Relaxed structures from a DFT study of interstitial Na at the extrinsic stacking fault on (0001) in GaN (P63mc)

They can include metastable forms and reference structures, such as a clean host or a free molecule. Learned potentials proposed many of the starting structures, and made any amorphous part.

A guest at one site (Ga132N132Na, charge +1), relaxed in r2SCAN:
265
Lattice="9.551 -5.5143 0 0 11.0286 0 0 0 28.5262" pbc="T T T"
Ga 0 0 -0.003
N 4.776 -2.757 1.946
N 7.96 -2.757 1.947
N 0 0 1.948
N 3.184 0 1.947
N 6.368 0 1.946
N 1.592 2.757 1.947
N 4.776 2.757 1.946
N 7.96 2.758 1.947
N 0 5.515 1.946
N 3.184 5.514 1.946
N 6.368 5.514 1.947
N 1.592 8.272 1.947
Ga 6.368 -3.676 2.58
Ga 1.592 -0.919 2.582
Ga 4.776 -0.919 2.58
Ga 7.96 -0.919 2.58
Ga 0 1.838 2.582
Ga 3.184 1.838 2.58
Ga 6.368 1.838 2.58
Ga 1.592 4.596 2.58
Ga 4.776 4.595 2.58
Ga 7.96 4.595 2.582
Ga 0 7.353 2.58
Ga 3.184 7.353 2.58
N 6.368 -3.676 4.533
N 1.593 -0.919 4.535
N 4.776 -0.919 4.533
N 7.96 -0.918 4.533
N 0 1.839 4.535
N 3.184 1.838 4.533
N 6.367 1.838 4.533
N 1.592 4.596 4.533
N 4.776 4.595 4.533
N 7.959 4.595 4.535
N 0 7.353 4.533
N 3.185 7.353 4.533
Ga 4.776 -2.757 5.163
Ga 7.959 -2.756 5.164
Ga 0 0 5.164
Ga 3.186 0.001 5.164
Ga 6.368 0 5.163
Ga 1.593 2.758 5.164
Ga 4.776 2.757 5.163
Ga 7.959 2.756 5.164
Ga 0 5.515 5.163
Ga 3.184 5.515 5.163
Ga 6.366 5.515 5.164
Ga 1.593 8.27 5.164
N 4.777 -2.758 7.118
N 7.958 -2.754 7.12
N 0.001 0 7.121
N 3.188 0 7.12
N 6.368 0 7.117
N 1.594 2.76 7.12
N 4.775 2.757 7.118
N 7.958 2.754 7.12
N 0.001 5.516 7.118
N 3.184 5.515 7.117
N 6.364 5.515 7.12
N 1.594 8.269 7.12
Ga 6.368 -3.676 7.748
Ga 1.596 -0.921 7.74
Ga 4.78 -0.921 7.747
Ga 7.96 -0.914 7.747
Ga 0.001 1.843 7.74
Ga 3.185 1.839 7.748
Ga 6.364 1.836 7.747
Ga 1.592 4.6 7.747
Ga 4.772 4.593 7.747
Ga 7.956 4.593 7.74
Ga 0.001 7.352 7.748
Ga 3.189 7.351 7.747
N 6.371 -3.678 9.71
N 1.6 -0.923 9.698
N 4.785 -0.925 9.705
N 7.961 -0.908 9.705
N 0.001 1.848 9.698
N 3.181 1.837 9.71
N 6.358 1.834 9.705
N 1.591 4.606 9.705
N 4.768 4.589 9.705
N 7.952 4.591 9.698
N 3.194 7.349 9.705
N 0.001 7.356 9.71
Ga 4.78 -2.759 10.343
Ga 7.96 -2.743 10.317
Ga 0.001 0 10.293
Ga 3.196 -0.007 10.317
Ga 6.368 0 10.34
Ga 1.592 2.771 10.317
Ga 4.772 2.755 10.343
Ga 7.947 2.751 10.317
Ga 0 5.52 10.343
Ga 3.184 5.515 10.34
Ga 6.356 5.507 10.317
Ga 1.605 8.265 10.317
N 0.001 0 12.23
N 4.777 -2.758 12.307
N 7.95 -2.719 12.286
N 3.222 -0.011 12.286
N 6.368 0 12.302
N 7.932 2.73 12.286
N 1.602 2.795 12.286
N 4.775 2.757 12.307
N 0 5.516 12.307
N 3.184 5.515 12.302
N 6.33 5.504 12.286
N 1.621 8.244 12.286
Ga 7.851 -4.532 12.853
Ga 3.191 -1.842 12.948
Ga 1.701 0.982 12.853
Ga 0 3.684 12.948
Ga 6.361 3.673 12.948
Ga 0 9.065 12.852
Ga 6.353 -1.822 12.953
Ga 4.797 0.925 12.953
Ga 7.954 0.898 12.953
Ga 3.199 3.692 12.953
Ga 1.598 6.413 12.953
Ga 4.755 6.439 12.953
Na 0 0 14.251
N 7.904 -4.563 14.936
N 3.218 -1.858 14.907
N 6.367 -1.831 14.908
N 4.782 0.916 14.908
N 7.954 0.916 14.908
N 1.647 0.951 14.936
N 0 3.716 14.907
N 3.184 3.683 14.908
N 6.333 3.657 14.907
N 1.598 6.43 14.908
N 4.77 6.43 14.908
N 0 9.127 14.936
Ga 6.334 -3.657 15.576
Ga 4.793 -0.912 15.565
Ga 7.945 -0.907 15.565
Ga 6.365 1.82 15.565
Ga 3.217 1.857 15.576
Ga 1.606 4.607 15.565
Ga 4.759 4.602 15.565
Ga 0 7.314 15.576
Ga 3.187 7.334 15.565
Ga 1.7 -0.981 15.653
Ga 0 1.962 15.653
Ga 7.852 4.533 15.653
N 6.358 -3.67 17.524
N 4.775 -0.916 17.513
N 7.957 -0.921 17.513
N 3.194 1.844 17.524
N 6.37 1.837 17.513
N 1.594 4.593 17.513
N 4.777 4.598 17.513
N 0 7.341 17.524
N 3.181 7.352 17.513
N 1.603 -0.925 17.557
N 0 1.851 17.557
N 7.949 4.589 17.557
Ga 4.767 -2.752 18.174
Ga 7.941 -2.748 18.188
Ga 0 0 18.18
Ga 3.201 0.012 18.188
Ga 6.368 0 18.171
Ga 7.961 2.737 18.188
Ga 1.61 2.766 18.188
Ga 4.784 2.762 18.174
Ga 0 5.504 18.174
Ga 3.184 5.514 18.171
Ga 6.351 5.526 18.188
Ga 1.59 8.251 18.188
N 4.772 -2.755 20.116
N 7.956 -2.756 20.124
N 0 0 20.117
N 3.187 0.003 20.124
N 6.368 0 20.113
N 1.596 2.758 20.124
N 4.779 2.759 20.116
N 7.96 2.753 20.124
N 0 5.51 20.116
N 3.184 5.514 20.113
N 6.365 5.517 20.124
N 1.591 8.268 20.124
Ga 6.363 -3.673 20.77
Ga 1.593 -0.92 20.765
Ga 4.778 -0.919 20.768
Ga 7.959 -0.917 20.768
Ga 0 1.84 20.765
Ga 3.188 1.841 20.77
Ga 6.367 1.837 20.768
Ga 1.593 4.597 20.768
Ga 4.774 4.595 20.768
Ga 7.958 4.595 20.765
Ga 0 7.347 20.77
Ga 3.185 7.351 20.768
N 6.367 -3.675 22.71
N 1.592 -0.919 22.707
N 4.777 -0.919 22.709
N 7.959 -0.918 22.709
N 0 1.838 22.707
N 3.185 1.839 22.71
N 6.367 1.838 22.709
N 1.592 4.596 22.709
N 4.775 4.595 22.709
N 7.959 4.595 22.707
N 0 7.351 22.71
N 3.184 7.352 22.709
Ga 4.775 -2.757 23.355
Ga 7.959 -2.757 23.353
Ga 0 0 23.352
Ga 3.184 0 23.353
Ga 6.368 0 23.355
Ga 1.592 2.757 23.353
Ga 4.776 2.758 23.355
Ga 7.959 2.757 23.353
Ga 0 5.514 23.355
Ga 3.184 5.514 23.355
Ga 6.367 5.514 23.353
Ga 1.592 8.271 23.353
N 4.776 -2.757 25.299
N 7.96 -2.757 25.297
N 0 0 25.296
N 3.184 0 25.297
N 6.368 0 25.298
N 1.592 2.757 25.297
N 4.776 2.757 25.299
N 7.959 2.757 25.297
N 0 5.514 25.299
N 3.184 5.514 25.298
N 6.368 5.514 25.297
N 1.592 8.272 25.297
Ga 6.368 -3.676 25.939
Ga 1.592 -0.919 25.938
Ga 4.776 -0.919 25.939
Ga 7.96 -0.919 25.939
Ga 0 1.838 25.938
Ga 3.184 1.838 25.939
Ga 6.368 1.838 25.939
Ga 1.592 4.595 25.939
Ga 4.776 4.596 25.939
Ga 7.96 4.595 25.938
Ga 0 7.353 25.939
Ga 3.184 7.353 25.939
N 6.368 -3.676 27.885
N 1.592 -0.919 27.885
N 4.776 -0.919 27.886
N 7.96 -0.919 27.886
N 0 1.838 27.885
N 3.184 1.838 27.885
N 6.368 1.838 27.886
N 1.592 4.595 27.886
N 4.776 4.595 27.886
N 7.96 4.595 27.885
N 0 7.353 27.885
N 3.184 7.353 27.886
Ga 4.776 -2.757 28.523
Ga 7.96 -2.757 28.523
Ga 3.184 0 28.523
Ga 6.368 0 28.523
Ga 1.592 2.757 28.523
Ga 4.776 2.757 28.523
Ga 7.96 2.757 28.523
Ga 0 5.515 28.523
Ga 3.184 5.514 28.523
Ga 6.368 5.514 28.523
Ga 1.592 8.272 28.523

A guest at one site (Ga132N132Na, charge +1), relaxed in r2SCAN:
265
Lattice="9.551 -5.5143 0 0 11.0286 0 0 0 28.5262" pbc="T T T"
Na 1.592 0.915 0.925
N 7.94 -2.749 1.945
N 3.215 -0.022 1.937
N 6.371 -0.003 1.941
N 9.549 0 1.941
N 1.592 2.79 1.937
N 4.795 2.765 1.945
N 7.958 2.75 1.941
N 3.186 5.514 1.941
N 6.364 5.511 1.941
N 9.52 5.493 1.937
N 1.592 8.246 1.945
N 4.778 8.265 1.941
Ga 9.491 -3.645 2.644
Ga 4.793 -0.933 2.605
Ga 7.958 -0.914 2.599
Ga 6.375 1.831 2.599
Ga 9.544 1.83 2.599
Ga 3.244 1.87 2.644
Ga 1.592 4.612 2.605
Ga 4.777 4.601 2.599
Ga 7.942 4.582 2.605
Ga 3.191 7.344 2.599
Ga 6.36 7.346 2.599
Ga 1.592 10.037 2.645
N 4.78 -0.924 4.546
N 7.96 -0.921 4.543
N 6.368 1.834 4.543
N 1.592 4.597 4.546
N 4.775 4.593 4.543
N 7.956 4.59 4.546
N -0.001 7.35 4.543
N 3.185 7.35 4.543
N 6.367 7.348 4.543
N 9.547 -3.677 4.561
N 3.188 1.838 4.561
N 1.592 10.101 4.562
Ga 7.948 -2.754 5.207
Ga 3.191 -0.007 5.202
Ga 6.369 -0.002 5.198
Ga 9.55 -0.002 5.198
Ga 1.592 2.762 5.202
Ga 4.787 2.761 5.207
Ga 7.959 2.752 5.198
Ga 3.186 5.513 5.198
Ga 6.366 5.512 5.198
Ga 9.544 5.507 5.202
Ga 1.592 8.256 5.207
Ga 4.776 8.266 5.198
N 7.957 -2.759 7.144
N 3.184 -0.003 7.14
N 6.368 -0.002 7.14
N 1.592 2.755 7.14
N 4.778 2.756 7.144
N 7.96 2.754 7.14
N 0 5.512 7.14
N 3.184 5.512 7.14
N 6.367 5.512 7.14
N 1.592 8.266 7.144
N 4.775 8.268 7.14
N 0 11.026 7.14
Ga 4.777 -0.923 7.789
Ga 7.959 -0.92 7.791
Ga 0 1.836 7.789
Ga 3.184 1.836 7.789
Ga 6.369 1.835 7.791
Ga 9.55 1.834 7.791
Ga 1.592 4.594 7.789
Ga 4.776 4.594 7.791
Ga 7.958 4.592 7.789
Ga 3.185 7.349 7.791
Ga 6.366 7.349 7.791
Ga 1.592 10.106 7.789
N 4.776 -0.922 9.733
N 7.959 -0.921 9.734
N 0 1.836 9.732
N 3.184 1.836 9.732
N 6.368 1.836 9.734
N 1.592 4.593 9.733
N 4.776 4.593 9.734
N 7.959 4.593 9.733
N 0 7.35 9.734
N 3.184 7.35 9.734
N 6.367 7.35 9.734
N 1.592 10.107 9.732
Ga 7.959 -2.759 10.376
Ga 3.184 -0.002 10.376
Ga 6.367 -0.002 10.377
Ga 1.592 2.755 10.376
Ga 4.776 2.755 10.376
Ga 7.959 2.755 10.377
Ga 0 5.512 10.377
Ga 3.184 5.512 10.377
Ga 6.368 5.512 10.377
Ga 1.592 8.269 10.376
Ga 4.776 8.269 10.377
Ga 0 11.026 10.376
N 7.959 -2.759 12.324
N 3.184 -0.002 12.324
N 6.367 -0.002 12.325
N 1.592 2.755 12.324
N 4.776 2.755 12.324
N 7.959 2.755 12.325
N 0 5.512 12.325
N 3.184 5.512 12.325
N 6.368 5.512 12.325
N 1.592 8.269 12.324
N 4.776 8.269 12.325
N 0 11.026 12.324
Ga 6.368 -1.84 12.967
Ga 1.592 0.917 12.966
Ga 4.775 0.917 12.967
Ga 7.959 0.917 12.967
Ga 0 3.674 12.967
Ga 3.184 3.674 12.967
Ga 6.367 3.674 12.967
Ga 1.592 6.431 12.967
Ga 4.776 6.431 12.967
Ga 7.959 6.431 12.967
Ga 0 9.189 12.967
Ga 3.184 9.189 12.967
N 6.367 -1.84 14.918
N 1.592 0.917 14.917
N 4.775 0.917 14.918
N 7.959 0.917 14.918
N 0 3.674 14.918
N 3.184 3.674 14.918
N 6.368 3.674 14.918
N 1.592 6.431 14.918
N 4.776 6.431 14.918
N 7.959 6.431 14.918
N 0 9.189 14.918
N 3.184 9.189 14.918
Ga 4.775 -0.921 15.557
Ga 7.959 -0.921 15.556
Ga 0 1.836 15.557
Ga 3.183 1.836 15.557
Ga 6.367 1.836 15.556
Ga 1.592 4.593 15.556
Ga 4.775 4.593 15.556
Ga 7.96 4.593 15.556
Ga 0 7.35 15.556
Ga 3.184 7.35 15.556
Ga 6.367 7.35 15.556
Ga 1.592 10.108 15.557
N 4.775 -0.921 17.51
N 7.959 -0.921 17.51
N 0.001 1.835 17.51
N 3.183 1.835 17.51
N 6.367 1.836 17.51
N 1.592 4.592 17.51
N 4.775 4.593 17.51
N 7.96 4.593 17.51
N 0 7.35 17.51
N 3.184 7.35 17.51
N 6.368 7.35 17.51
N 1.592 10.108 17.51
Ga 7.96 -2.76 18.146
Ga 3.183 -0.002 18.149
Ga 6.367 -0.003 18.146
Ga 1.592 2.754 18.149
Ga 4.774 2.754 18.146
Ga 7.959 2.755 18.146
Ga 0 5.512 18.146
Ga 3.183 5.512 18.146
Ga 6.368 5.512 18.146
Ga 1.592 8.27 18.146
Ga 4.776 8.27 18.146
Ga 0 11.027 18.149
N 7.962 -2.761 20.1
N 3.183 -0.002 20.104
N 6.367 -0.003 20.101
N 1.592 2.754 20.104
N 4.773 2.753 20.1
N 7.959 2.755 20.101
N 0.001 5.512 20.101
N 3.183 5.512 20.101
N 6.368 5.511 20.101
N 1.592 8.272 20.1
N 4.776 8.27 20.101
N 0.001 11.026 20.104
Ga 4.775 -0.921 20.734
Ga 7.96 -0.923 20.729
Ga 0.001 1.835 20.737
Ga 3.183 1.835 20.737
Ga 6.366 1.836 20.729
Ga 1.592 4.592 20.734
Ga 4.775 4.591 20.729
Ga 7.96 4.593 20.734
Ga 0.001 7.351 20.729
Ga 3.183 7.351 20.729
Ga 6.369 7.35 20.729
Ga 1.592 10.108 20.737
N 6.371 -3.679 22.684
N 1.592 -0.92 22.697
N 4.776 -0.922 22.693
N 7.961 -0.925 22.684
N 0.002 1.834 22.697
N 3.182 1.834 22.697
N 6.364 1.835 22.684
N 1.592 4.592 22.693
N 4.774 4.59 22.684
N 7.959 4.592 22.693
N 0.002 7.352 22.684
N 3.182 7.352 22.684
Ga 7.96 -2.76 23.321
Ga 3.185 -0.003 23.326
Ga 6.373 -0.002 23.31
Ga 9.547 0.001 23.31
Ga 7.957 2.749 23.31
Ga 1.592 2.755 23.326
Ga 4.775 2.754 23.321
Ga 3.187 5.516 23.31
Ga 6.362 5.512 23.31
Ga 1.592 8.269 23.321
Ga 4.777 8.263 23.31
Ga -0.001 11.025 23.326
N 7.962 -2.762 25.283
N 3.191 -0.008 25.295
N 6.381 -0.003 25.266
N 9.544 0.009 25.266
N 7.952 2.742 25.266
N 1.592 2.763 25.296
N 4.773 2.753 25.283
N 3.191 5.523 25.266
N 6.354 5.511 25.266
N 9.544 5.507 25.295
N 1.592 8.271 25.283
N 4.783 8.256 25.266
Ga 9.549 -3.678 25.917
Ga 4.805 -0.939 25.866
Ga 7.968 -0.922 25.909
Ga 3.186 1.836 25.917
Ga 6.363 1.828 25.909
Ga 9.547 1.842 25.909
Ga 1.592 4.626 25.866
Ga 4.768 4.592 25.909
Ga 7.93 4.575 25.866
Ga 6.372 7.342 25.909
Ga 3.188 7.356 25.909
Ga 1.592 10.104 25.917
N 4.874 -0.979 27.825
N 7.861 4.535 27.825
N 1.592 4.705 27.825
N 1.592 -0.901 27.891
N 7.986 -0.928 27.87
N 0.018 1.824 27.891
N 3.166 1.824 27.891
N 6.349 1.814 27.87
N 9.543 1.861 27.87
N 4.749 4.586 27.87
N 6.386 7.328 27.87
N 3.192 7.375 27.87
Ga 3.348 -0.098 28.418
Ga 1.592 2.943 28.419
Ga 9.387 5.416 28.418
Ga 7.966 -2.764 28.518
Ga 6.41 -0.012 28.519
Ga 9.538 0.037 28.519
Ga 4.769 2.75 28.518
Ga 7.931 2.722 28.519
Ga 6.326 5.502 28.519
Ga 3.197 5.552 28.519
Ga 4.804 8.236 28.519
Ga 1.592 8.276 28.518

A guest at one site (Ga132N132Na, charge +1), relaxed in r2SCAN:
265
Lattice="9.551 -5.5143 0 0 11.0286 0 0 0 28.5262" pbc="T T T"
Ga 4.776 -2.757 0.005
Ga 7.96 -2.757 0.006
Ga 0 0 0.005
Ga 3.184 0 0.005
Ga 6.367 0 0.005
Ga 1.592 2.757 0.005
Ga 4.775 2.757 0.006
Ga 7.959 2.757 0.005
Ga 0.001 5.514 0.005
Ga 3.184 5.514 0.005
Ga 6.368 5.514 0.005
Ga 1.592 8.272 0.006
N 4.776 -2.757 1.952
N 7.96 -2.757 1.952
N 0 0 1.951
N 3.184 0 1.951
N 6.368 0 1.952
N 1.592 2.757 1.951
N 4.776 2.757 1.952
N 7.959 2.757 1.952
N 0 5.514 1.952
N 3.184 5.514 1.952
N 6.368 5.514 1.952
N 1.592 8.272 1.952
Ga 6.368 -3.676 2.589
Ga 1.592 -0.919 2.589
Ga 4.776 -0.919 2.589
Ga 7.96 -0.919 2.589
Ga 0.001 1.838 2.589
Ga 3.184 1.838 2.589
Ga 6.368 1.838 2.589
Ga 1.592 4.595 2.589
Ga 4.776 4.595 2.589
Ga 7.96 4.595 2.589
Ga 0 7.352 2.589
Ga 3.184 7.352 2.589
N 6.368 -3.676 4.539
N 1.592 -0.919 4.539
N 4.776 -0.919 4.539
N 7.96 -0.919 4.539
N 0.001 1.838 4.539
N 3.184 1.838 4.539
N 6.368 1.838 4.539
N 1.592 4.595 4.539
N 4.776 4.595 4.539
N 7.959 4.595 4.539
N 0 7.353 4.539
N 3.184 7.353 4.539
Ga 4.776 -2.758 5.173
Ga 7.96 -2.757 5.173
Ga 0 0 5.173
Ga 3.184 0 5.173
Ga 6.368 0 5.173
Ga 1.592 2.757 5.173
Ga 4.776 2.757 5.173
Ga 7.959 2.757 5.173
Ga 0 5.515 5.173
Ga 3.184 5.515 5.173
Ga 6.367 5.514 5.173
Ga 1.592 8.271 5.173
N 4.777 -2.758 7.125
N 7.96 -2.757 7.125
N 0 -0.001 7.126
N 3.185 -0.001 7.126
N 6.369 -0.001 7.125
N 1.592 2.758 7.126
N 4.776 2.757 7.125
N 7.959 2.756 7.125
N 0 5.515 7.125
N 3.184 5.515 7.125
N 6.367 5.514 7.125
N 1.592 8.271 7.125
Ga 6.369 -3.677 7.756
Ga 1.592 -0.92 7.755
Ga 4.778 -0.92 7.755
Ga 7.961 -0.919 7.756
Ga 0 1.838 7.755
Ga 3.185 1.838 7.755
Ga 6.367 1.837 7.756
Ga 1.592 4.597 7.755
Ga 4.775 4.595 7.756
Ga 7.958 4.594 7.755
Ga 0 7.353 7.756
Ga 3.184 7.353 7.756
N 6.37 -3.679 9.712
N 1.592 -0.919 9.711
N 4.78 -0.921 9.71
N 7.963 -0.92 9.712
N 0 1.838 9.71
N 3.184 1.838 9.71
N 6.365 1.835 9.712
N 1.592 4.6 9.71
N 4.772 4.594 9.712
N 7.956 4.593 9.71
N -0.001 7.356 9.712
N 3.185 7.356 9.712
Ga 4.781 -2.759 10.338
Ga 7.96 -2.758 10.339
Ga 3.188 -0.002 10.33
Ga 6.372 -0.003 10.338
Ga 1.592 2.762 10.33
Ga 4.775 2.757 10.339
Ga 7.955 2.756 10.338
Ga 0.001 5.519 10.338
Ga 3.183 5.519 10.338
Ga 6.364 5.511 10.338
Ga 9.548 5.512 10.33
Ga 1.592 8.272 10.339
N 4.786 -2.761 12.298
N 7.963 -2.759 12.303
N 3.192 -0.004 12.29
N 6.376 -0.007 12.298
N 1.592 2.766 12.29
N 4.773 2.755 12.303
N 7.95 2.754 12.298
N 0.002 5.525 12.298
N 3.182 5.525 12.298
N 6.359 5.508 12.298
N 9.543 5.51 12.29
N 1.592 8.275 12.303
Ga 3.197 -1.844 12.914
Ga 6.372 -1.841 12.939
Ga 1.592 0.919 12.889
Ga 4.788 0.911 12.914
Ga 7.96 0.919 12.936
Ga 0.001 3.69 12.914
Ga 3.183 3.69 12.914
Ga 6.363 3.674 12.939
Ga 9.539 3.67 12.914
Ga 1.592 6.439 12.939
Ga 4.776 6.433 12.936
Ga 7.948 6.426 12.914
N 1.592 0.919 14.825
N 6.369 -1.839 14.903
N 9.542 -1.8 14.881
N 4.813 0.908 14.881
N 7.96 0.919 14.898
N 9.523 3.649 14.881
N 3.193 3.714 14.881
N 6.366 3.675 14.903
N 1.592 6.435 14.903
N 4.776 6.433 14.898
N 7.922 6.423 14.881
N 3.212 9.164 14.881
Ga 9.443 -3.613 15.448
Ga 3.293 1.901 15.448
Ga 1.592 9.984 15.448
Ga 4.783 -0.923 15.543
Ga 7.945 -0.903 15.549
Ga 6.389 1.843 15.549
Ga 9.545 1.817 15.549
Ga 1.592 4.603 15.543
Ga 4.791 4.611 15.549
Ga 7.953 4.591 15.543
Ga 3.19 7.332 15.549
Ga 6.346 7.357 15.549
Na 1.592 0.919 16.847
N 9.496 -3.644 17.53
N 4.81 -0.939 17.502
N 7.96 -0.912 17.503
N 6.374 1.834 17.503
N 9.545 1.835 17.503
N 3.239 1.87 17.53
N 1.592 4.635 17.502
N 4.775 4.603 17.503
N 7.925 4.575 17.502
N 3.191 7.35 17.503
N 6.362 7.348 17.503
N 1.592 10.046 17.53
Ga 7.926 -2.738 18.171
Ga 3.291 -0.062 18.249
Ga 6.385 0.005 18.163
Ga 9.538 0.013 18.163
Ga 7.955 2.74 18.163
Ga 4.809 2.776 18.171
Ga 1.592 2.881 18.249
Ga 3.197 5.527 18.163
Ga 6.35 5.519 18.163
Ga 9.444 5.452 18.249
Ga 1.592 8.233 18.171
Ga 4.78 8.254 18.163
N 4.776 -2.758 20.11
N 7.952 -2.753 20.116
N 6.368 0 20.11
N 4.783 2.761 20.116
N 7.959 2.756 20.11
N 0 5.515 20.11
N 3.185 5.515 20.11
N 6.367 5.515 20.11
N 1.592 8.263 20.116
N 3.195 -0.007 20.152
N 1.592 2.77 20.152
N 9.54 5.508 20.152
Ga 9.539 -3.669 20.775
Ga 4.797 -0.931 20.787
Ga 7.96 -0.916 20.767
Ga 3.197 1.845 20.775
Ga 6.37 1.836 20.767
Ga 9.548 1.837 20.767
Ga 1.592 4.62 20.787
Ga 4.775 4.598 20.767
Ga 7.938 4.583 20.787
Ga 3.187 7.352 20.767
Ga 6.366 7.35 20.767
Ga 1.592 10.095 20.775
N 9.55 -3.675 22.712
N 4.781 -0.922 22.719
N 7.96 -0.918 22.709
N 3.185 1.839 22.712
N 6.368 1.837 22.709
N 9.55 1.838 22.709
N 1.592 4.601 22.719
N 4.775 4.596 22.709
N 7.955 4.592 22.719
N 3.185 7.353 22.709
N 6.367 7.351 22.709
N 1.592 10.108 22.712
Ga 7.957 -2.756 23.359
Ga 3.185 -0.001 23.359
Ga 6.371 0.001 23.363
Ga 9.549 0.002 23.363
Ga 1.592 2.758 23.359
Ga 4.778 2.758 23.359
Ga 7.959 2.754 23.363
Ga 3.187 5.517 23.363
Ga 6.364 5.515 23.363
Ga 1.592 8.269 23.359
Ga 4.777 8.268 23.363
Ga -0.001 11.028 23.359
N 4.776 -2.758 25.303
N 7.959 -2.757 25.3
N 0 0 25.3
N 3.184 0 25.3
N 6.368 0 25.303
N 1.592 2.757 25.3
N 4.776 2.757 25.3
N 7.959 2.756 25.303
N -0.001 5.515 25.303
N 3.185 5.515 25.303
N 6.367 5.515 25.303
N 1.592 8.271 25.3
Ga 6.368 -3.676 25.948
Ga 1.592 -0.919 25.945
Ga 4.776 -0.919 25.946
Ga 7.96 -0.919 25.948
Ga 0 1.838 25.945
Ga 3.184 1.838 25.945
Ga 6.367 1.838 25.948
Ga 1.592 4.595 25.946
Ga 4.776 4.595 25.948
Ga 7.959 4.595 25.946
Ga 0.001 7.352 25.948
Ga 3.184 7.352 25.948
N 6.368 -3.676 27.891
N 1.592 -0.919 27.889
N 4.776 -0.919 27.89
N 7.96 -0.919 27.891
N 0 1.838 27.889
N 3.184 1.838 27.889
N 6.367 1.838 27.891
N 1.592 4.595 27.89
N 4.776 4.595 27.891
N 7.96 4.595 27.89
N 0 7.352 27.891
N 3.184 7.352 27.891
